Relaxed structures from a DFT study of Mn at the coincidence interface of Cu(111) with W(110)

They can include metastable forms and reference structures, such as a clean host or a free molecule. Learned potentials proposed many of the starting structures, and made any amorphous part.

A slab (Cu120MnW64, net moment 3.9 μB), relaxed in r2SCAN with the first 36 atoms held:
185
Lattice="0 8.7579 0 -12.641 0 0 0 0 32.29" pbc="T T F"
W -1.585 0.018 13.183
W -6.325 2.131 13.22
W -9.49 2.154 13.227
W -3.163 2.186 13.208
W -0.008 2.207 13.183
W -7.908 4.32 13.22
W -4.744 4.343 13.227
W -11.07 4.376 13.208
W -1.585 4.397 13.183
W -9.49 6.533 13.227
W -6.325 6.51 13.22
W -3.163 6.565 13.208
W -0.008 6.586 13.183
W -7.908 8.699 13.22
W -4.744 8.722 13.227
W -11.07 8.755 13.208
Cu -0.149 0.766 15.385
Cu -2.719 0.875 15.448
Cu -1.443 2.955 15.385
Cu -11.514 3.065 15.448
Cu -0.149 5.145 15.385
Cu -2.719 5.254 15.448
Cu -1.443 7.334 15.385
Cu -11.514 7.444 15.448
Cu -10.264 1.044 15.509
Cu -5.218 1.21 15.499
Cu -7.754 1.314 15.452
Cu -3.969 3.233 15.509
Cu -9.015 3.4 15.499
Cu -6.479 3.503 15.452
Cu -10.264 5.423 15.509
Cu -5.218 5.589 15.499
Cu -7.754 5.693 15.452
Cu -3.969 7.612 15.509
Cu -9.015 7.779 15.499
Cu -6.479 7.882 15.452
Mn -0.003 2.174 4.423
W -0.005 4.349 6.445
W -0.005 8.757 6.445
W -11.033 2.173 6.488
W -7.91 2.166 6.519
W -4.744 2.17 6.517
W -1.619 2.173 6.485
W -9.488 4.368 6.495
W -6.328 4.36 6.507
W -3.166 4.371 6.492
W -7.909 6.545 6.505
W -4.746 6.548 6.503
W -11.077 6.551 6.49
W -1.574 6.553 6.487
W -9.488 8.728 6.496
W -6.327 8.731 6.507
W -3.166 8.73 6.491
W -9.474 2.168 8.713
W -6.327 2.166 8.705
W -3.179 2.173 8.707
W -0.006 2.176 8.687
W -11.063 4.364 8.689
W -7.904 4.358 8.704
W -4.75 4.361 8.701
W -1.589 4.367 8.684
W -9.487 6.547 8.699
W -6.327 6.544 8.704
W -3.166 6.552 8.693
W -0.006 6.555 8.678
W -11.063 8.74 8.689
W -7.904 8.731 8.704
W -4.75 8.734 8.702
W -1.589 8.743 8.683
W -0.005 4.376 10.948
W -0.004 8.753 10.948
W -11.066 2.177 10.961
W -7.908 2.155 10.975
W -4.747 2.164 10.973
W -1.586 2.186 10.951
W -6.327 4.345 10.975
W -9.488 4.355 10.971
W -3.166 4.367 10.961
W -7.909 6.534 10.973
W -4.746 6.543 10.971
W -11.066 6.556 10.96
W -1.586 6.565 10.95
W -9.488 8.732 10.971
W -6.327 8.722 10.975
W -3.166 8.744 10.961
Cu -11.528 0.283 17.525
Cu -1.431 0.25 17.494
Cu -0.16 2.441 17.494
Cu -2.704 2.471 17.525
Cu -1.431 4.629 17.494
Cu -11.527 4.662 17.525
Cu -0.16 6.819 17.494
Cu -2.704 6.85 17.525
Cu -3.982 0.341 17.56
Cu -8.986 0.397 17.577
Cu -6.494 0.425 17.569
Cu -10.25 2.532 17.559
Cu -7.737 2.615 17.568
Cu -5.245 2.585 17.577
Cu -3.982 4.72 17.56
Cu -8.986 4.776 17.577
Cu -6.494 4.804 17.568
Cu -10.25 6.911 17.559
Cu -7.737 6.994 17.568
Cu -5.245 6.964 17.577
Cu -11.535 1.779 19.586
Cu -9.001 1.818 19.636
Cu -6.488 1.825 19.643
Cu -3.963 1.799 19.613
Cu -1.427 1.764 19.569
Cu -10.267 3.99 19.614
Cu -7.742 4.015 19.643
Cu -5.229 4.006 19.635
Cu -2.695 3.967 19.585
Cu -0.162 3.954 19.569
Cu -1.427 6.143 19.569
Cu -11.535 6.158 19.586
Cu -9.001 6.197 19.637
Cu -6.488 6.204 19.643
Cu -3.963 6.178 19.613
Cu -2.695 8.346 19.585
Cu -0.162 8.333 19.569
Cu -10.267 8.369 19.614
Cu -7.742 8.394 19.644
Cu -5.229 8.385 19.636
Cu -0.163 1.049 21.643
Cu -1.426 3.238 21.642
Cu -0.163 5.428 21.643
Cu -1.427 7.617 21.642
Cu -10.275 1.068 21.678
Cu -7.747 1.079 21.706
Cu -5.22 1.075 21.693
Cu -2.69 1.056 21.654
Cu -11.54 3.246 21.657
Cu -9.011 3.266 21.696
Cu -6.484 3.268 21.705
Cu -3.955 3.256 21.674
Cu -10.275 5.447 21.678
Cu -2.69 5.435 21.654
Cu -7.747 5.458 21.706
Cu -5.22 5.454 21.693
Cu -11.54 7.625 21.657
Cu -9.011 7.645 21.696
Cu -6.484 7.647 21.705
Cu -3.955 7.635 21.674
Cu -11.54 0.322 23.717
Cu -9.012 0.333 23.75
Cu -3.952 0.327 23.731
Cu -1.424 0.317 23.704
Cu -10.276 2.518 23.734
Cu -5.216 2.522 23.747
Cu -2.687 2.51 23.715
Cu -0.162 2.507 23.705
Cu -11.54 4.701 23.717
Cu -9.012 4.712 23.75
Cu -3.952 4.706 23.731
Cu -1.424 4.696 23.704
Cu -10.276 6.897 23.734
Cu -5.217 6.901 23.747
Cu -2.688 6.889 23.715
Cu -0.162 6.886 23.705
Cu -6.482 0.335 23.757
Cu -7.747 2.525 23.758
Cu -6.482 4.714 23.757
Cu -7.747 6.904 23.758
Cu -11.54 1.78 25.763
Cu -9.012 1.788 25.79
Cu -6.477 1.79 25.795
Cu -3.944 1.784 25.773
Cu -1.421 1.777 25.752
Cu -10.277 3.974 25.777
Cu -7.745 3.98 25.796
Cu -5.21 3.977 25.786
Cu -2.682 3.969 25.759
Cu -0.16 3.966 25.753
Cu -11.54 6.159 25.762
Cu -9.012 6.167 25.79
Cu -6.477 6.169 25.795
Cu -3.944 6.162 25.773
Cu -1.421 6.156 25.752
Cu -2.682 8.348 25.759
Cu -0.16 8.345 25.753
Cu -10.277 8.353 25.777
Cu -7.745 8.359 25.796
Cu -5.21 8.356 25.787

A slab (Cu120W64), relaxed in r2SCAN with the first 36 atoms held:
184
Lattice="0 8.7579 0 -12.641 0 0 0 0 32.29" pbc="T T F"
W -1.585 0.018 13.183
W -6.325 2.131 13.22
W -9.49 2.154 13.227
W -3.163 2.186 13.208
W -0.008 2.207 13.183
W -7.908 4.32 13.22
W -4.744 4.343 13.227
W -11.07 4.376 13.208
W -1.585 4.397 13.183
W -9.49 6.533 13.227
W -6.325 6.51 13.22
W -3.163 6.565 13.208
W -0.008 6.586 13.183
W -7.908 8.699 13.22
W -4.744 8.722 13.227
W -11.07 8.755 13.208
Cu -0.149 0.766 15.385
Cu -2.719 0.875 15.448
Cu -1.443 2.955 15.385
Cu -11.514 3.065 15.448
Cu -0.149 5.145 15.385
Cu -2.719 5.254 15.448
Cu -1.443 7.334 15.385
Cu -11.514 7.444 15.448
Cu -10.264 1.044 15.509
Cu -5.218 1.21 15.499
Cu -7.754 1.314 15.452
Cu -3.969 3.233 15.509
Cu -9.015 3.4 15.499
Cu -6.479 3.503 15.452
Cu -10.264 5.423 15.509
Cu -5.218 5.589 15.499
Cu -7.754 5.693 15.452
Cu -3.969 7.612 15.509
Cu -9.015 7.779 15.499
Cu -6.479 7.882 15.452
W -11.064 2.169 6.501
W -7.906 2.163 6.507
W -4.748 2.166 6.505
W -1.587 2.171 6.497
W -9.484 4.355 6.505
W -6.327 4.353 6.507
W -3.168 4.358 6.501
W -0.004 4.36 6.497
W -11.064 6.548 6.501
W -7.906 6.542 6.507
W -4.748 6.545 6.505
W -1.587 6.55 6.497
W -9.484 8.734 6.505
W -6.327 8.732 6.507
W -3.168 8.737 6.501
W -0.004 8.739 6.497
W -9.485 2.166 8.7
W -6.327 2.163 8.702
W -3.167 2.17 8.694
W -0.005 2.174 8.689
W -11.065 4.36 8.694
W -7.906 4.353 8.702
W -4.747 4.356 8.7
W -1.587 4.363 8.688
W -9.485 6.545 8.7
W -6.327 6.542 8.702
W -3.168 6.549 8.694
W -0.005 6.553 8.688
W -11.065 8.739 8.694
W -7.906 8.732 8.702
W -4.747 8.735 8.7
W -1.587 8.742 8.688
W -11.064 2.176 10.962
W -7.907 2.154 10.974
W -4.747 2.163 10.971
W -1.587 2.184 10.952
W -6.327 4.343 10.974
W -9.486 4.353 10.971
W -3.168 4.365 10.961
W -0.004 4.374 10.952
W -7.907 6.532 10.974
W -4.747 6.542 10.971
W -11.064 6.555 10.962
W -1.587 6.563 10.952
W -9.486 8.732 10.971
W -6.327 8.722 10.974
W -3.168 8.744 10.961
W -0.004 8.753 10.952
Cu -11.527 0.283 17.524
Cu -1.431 0.25 17.494
Cu -0.16 2.44 17.494
Cu -2.704 2.471 17.525
Cu -1.431 4.629 17.494
Cu -11.527 4.662 17.524
Cu -0.16 6.819 17.494
Cu -2.704 6.85 17.524
Cu -3.981 0.34 17.56
Cu -8.986 0.397 17.577
Cu -6.494 0.425 17.568
Cu -10.25 2.531 17.559
Cu -7.737 2.615 17.568
Cu -5.245 2.585 17.577
Cu -3.981 4.719 17.56
Cu -8.986 4.775 17.577
Cu -6.494 4.804 17.568
Cu -10.25 6.91 17.559
Cu -7.737 6.994 17.568
Cu -5.245 6.964 17.577
Cu -11.535 1.779 19.586
Cu -9.001 1.818 19.636
Cu -6.487 1.825 19.643
Cu -3.962 1.799 19.613
Cu -1.426 1.764 19.569
Cu -10.266 3.99 19.614
Cu -7.742 4.015 19.643
Cu -5.228 4.006 19.635
Cu -2.694 3.967 19.585
Cu -0.161 3.954 19.569
Cu -1.426 6.143 19.568
Cu -11.535 6.158 19.586
Cu -9.001 6.197 19.636
Cu -6.487 6.204 19.643
Cu -3.963 6.178 19.612
Cu -2.694 8.346 19.585
Cu -0.161 8.333 19.569
Cu -10.266 8.369 19.614
Cu -7.742 8.394 19.643
Cu -5.228 8.385 19.635
Cu -0.162 1.049 21.643
Cu -1.426 3.238 21.642
Cu -0.162 5.428 21.643
Cu -1.426 7.617 21.642
Cu -10.275 1.068 21.677
Cu -7.746 1.079 21.705
Cu -5.219 1.075 21.693
Cu -2.69 1.056 21.654
Cu -11.539 3.246 21.657
Cu -9.01 3.266 21.695
Cu -6.483 3.268 21.704
Cu -3.954 3.256 21.674
Cu -10.275 5.447 21.677
Cu -2.69 5.434 21.653
Cu -7.746 5.458 21.705
Cu -5.219 5.454 21.693
Cu -11.539 7.625 21.656
Cu -9.01 7.645 21.695
Cu -6.483 7.647 21.704
Cu -3.954 7.635 21.673
Cu -11.539 0.322 23.717
Cu -9.011 0.333 23.749
Cu -3.951 0.327 23.731
Cu -1.424 0.317 23.704
Cu -10.276 2.518 23.733
Cu -5.215 2.522 23.747
Cu -2.686 2.51 23.715
Cu -0.161 2.506 23.705
Cu -11.54 4.7 23.716
Cu -9.011 4.712 23.749
Cu -3.951 4.705 23.731
Cu -1.424 4.696 23.704
Cu -10.275 6.897 23.733
Cu -5.216 6.9 23.747
Cu -2.687 6.889 23.714
Cu -0.161 6.886 23.705
Cu -6.481 0.335 23.756
Cu -7.746 2.525 23.757
Cu -6.481 4.713 23.756
Cu -7.746 6.904 23.757
Cu -11.539 1.78 25.762
Cu -9.011 1.788 25.789
Cu -6.476 1.79 25.794
Cu -3.944 1.783 25.773
Cu -1.42 1.776 25.753
Cu -10.277 3.974 25.776
Cu -7.744 3.98 25.795
Cu -5.209 3.977 25.786
Cu -2.681 3.968 25.759
Cu -0.16 3.966 25.752
Cu -11.539 6.159 25.762
Cu -9.011 6.167 25.789
Cu -6.476 6.169 25.794
Cu -3.944 6.162 25.772
Cu -1.42 6.155 25.751
Cu -2.681 8.347 25.759
Cu -0.16 8.345 25.752
Cu -10.277 8.353 25.776
Cu -7.744 8.359 25.795
Cu -5.209 8.356 25.786
